Relaxed surfaces of CsTlTi2O5 (Cm)

Miller indices refer to the conventional cell with roughly a = 11.4 Å, b = 3.8 Å, c = 7.5 Å, beta = 101.8°. A slab's termination, or an adsorbate's site, needn't be the most stable one. Unless it was free, the lattice is the bulk crystal's, which may come from another functional.

A (001) slab (2 Cs, 10 O, 4 Ti and 2 Tl atoms), relaxed in r2SCAN with the first 4 atoms held:
18
Lattice="3.7607 0 0 -1.8804 5.7252 0 0 0 28.8799" pbc="T T F"
O 1.88 4.574 13.044
Cs 1.88 1.48 13.416
Tl 0 4.36 15.464
O 0 0.486 15.734
Tl 1.88 0.516 8.143
O 0 2.131 8.51
Ti 0 2.534 10.206
O 1.88 2.864 10.616
O 0 4.504 10.743
O 0 0.895 11.072
Ti 1.88 4.746 11.339
Ti 0 0.773 17.453
O 1.88 1.068 17.903
O 0 2.707 18.023
O 1.88 4.83 18.28
Ti 1.88 2.96 18.602
O 1.88 2.871 20.299
Cs 0 5.318 20.609

A (010) slab (6 Cs, 30 O, 12 Ti and 6 Tl atoms), relaxed in r2SCAN:
54
Lattice="7.482 0 0 2.6806 11.1322 0 0 0 25.7818" pbc="T T F"
Tl 3.768 6.31 7.673
O 4.043 0.022 7.889
Cs 7.518 4.478 8.016
O 4.385 3.466 8.147
O 5.527 7.939 8.157
Ti 5.524 9.826 8.432
Ti 4.8 1.668 8.459
O 3.936 10.445 8.489
O 6.51 1.585 8.557
O 4.952 5.697 9.802
Cs 8.986 9.695 9.836
Tl 1.091 1.285 10.013
Ti 4.001 4.014 9.989
O 2.363 4.494 10.001
O 7.579 6.882 10.001
Ti 5.952 7.343 10.015
O 4.185 1.95 10.178
O 5.986 9.402 10.174
O 4.466 3.702 11.879
Cs 7.479 4.353 11.93
Tl 2.614 6.619 11.946
O 5.471 7.712 11.902
Ti 5.454 9.725 12.049
O 3.841 10.364 12.041
O 6.419 1.465 12.131
Ti 4.727 1.691 12.061
O 6.654 11.125 12.123
Ti 4.113 4.159 13.733
O 2.501 4.798 13.741
O 5.313 5.558 13.658
O 7.76 7.031 13.651
Ti 6.067 7.257 13.721
Tl 1.273 1.053 13.836
O 4.131 2.146 13.88
O 5.806 9.268 13.903
Cs 8.819 9.919 13.852
O 4.645 3.836 15.608
O 5.525 7.516 15.604
O 6.239 1.316 15.781
Ti 4.612 1.777 15.767
Tl 2.431 6.851 15.769
Ti 5.341 9.58 15.793
O 3.703 10.06 15.781
Cs 7.646 4.129 15.945
O 3.612 0.131 15.98
O 7.851 7.151 17.224
Ti 4.183 4.259 17.349
O 2.596 4.879 17.293
Ti 6.14 7.234 17.323
O 4.186 2.373 17.625
O 5.726 9.033 17.635
Cs 8.858 10.044 17.766
O 5.384 5.588 17.892
Tl 2.428 0.744 18.109

A (111) slab (4 Cs, 20 O, 8 Ti and 4 Tl atoms), relaxed in r2SCAN with the first 16 atoms held:
36
Lattice="6.0261 0 0 -0.4906 8.3596 0 0 0 27.783" pbc="T T F"
O 0.461 1.068 11.634
Ti 3.406 4.074 12.173
Cs 0.329 6.377 12.316
O 5.172 3.482 12.504
Tl 4.142 0.238 12.553
Ti 0.733 2.524 12.561
O 3.268 5.578 12.973
O 2.573 2.736 13.375
O 0.449 1.958 14.408
O 4.823 7.667 14.743
Ti 2.232 2.313 15.282
Cs 5.182 4.617 15.425
O 3.998 1.721 15.613
Ti 5.586 0.763 15.67
Tl 2.478 6.836 15.662
O 2.095 3.817 16.082
O 3.262 4.866 7.978
Cs 1.906 7.635 8.118
O 2.016 2.276 8.82
O 0.489 4.736 8.854
Ti 4.737 5.342 8.974
O 4.776 7.054 9.227
Tl 5.649 1.648 9.308
Ti 2.136 3.931 9.266
O 3.867 4.45 10.355
O 1.655 3.712 11.273
O 1.367 0.937 16.579
O 5.143 0.346 17.537
O 3.752 5.987 17.925
Ti 0.923 0.601 18.478
Cs 3.679 3.06 18.677
Ti 3.866 7.52 18.685
O 2.114 8.119 19.085
O 0.829 2.111 19.171
O 5.408 7.673 19.721
Tl 1.081 6.22 20.325

A (110) slab (3 Cs, 15 O, 6 Ti and 3 Tl atoms), relaxed in r2SCAN with the first 9 atoms held:
27
Lattice="6.0261 0 0 -1.6641 7.2946 0 0 0 26.3367" pbc="T T F"
Cs -0.844 6.124 11.753
O 0.449 3.286 11.966
Ti 2.232 3.979 12.605
O 2.095 5.681 12.688
O 3.998 3.585 13.157
O 5.314 1.03 13.399
Ti -0.44 2.743 13.617
O 1.399 3.281 14.263
Tl 2.969 0.671 14.584
Cs 0.292 6.419 8.084
O 1.918 3.351 8.397
O 3.298 5.839 9.075
Ti 3.392 4.125 9.199
O -0.808 3.629 9.32
Ti 0.831 2.911 9.949
O 0.689 1.2 9.961
Tl 4.281 0.905 10.814
O 2.628 3.532 10.775
Cs 3.988 5.897 15.431
O 5.265 3.029 15.491
O 0.951 5.447 16.23
Ti 1.041 3.714 16.265
O 2.777 3.352 16.931
O 4.265 0.809 17.076
Ti 4.462 2.565 17.065
O -0.03 3.253 17.815
Tl 1.132 6.655 18.323
